Relaxed surfaces of Mg2Al2O5 (P-3m1)

Miller indices refer to the conventional cell with roughly a = 3.0 Å, c = 10.6 Å. A slab's termination, or an adsorbate's site, needn't be the most stable one. Unless it was free, the lattice is the bulk crystal's, which may come from another functional.

A (0001) slab (2 Al, 2 Mg and 5 O atoms), relaxed in r2SCAN:
9
Lattice="3.0032 0 0 -1.5016 2.6009 0 0 0 23.503" pbc="T T F"
O 1.502 0.867 7.149
Al 0 1.734 7.729
O 0 1.734 9.419
Mg 1.502 0.867 10.538
O 0 0 11.751
Mg 0 1.734 12.965
O 1.502 0.867 14.084
Al 1.502 0.867 15.774
O 0 1.734 16.354
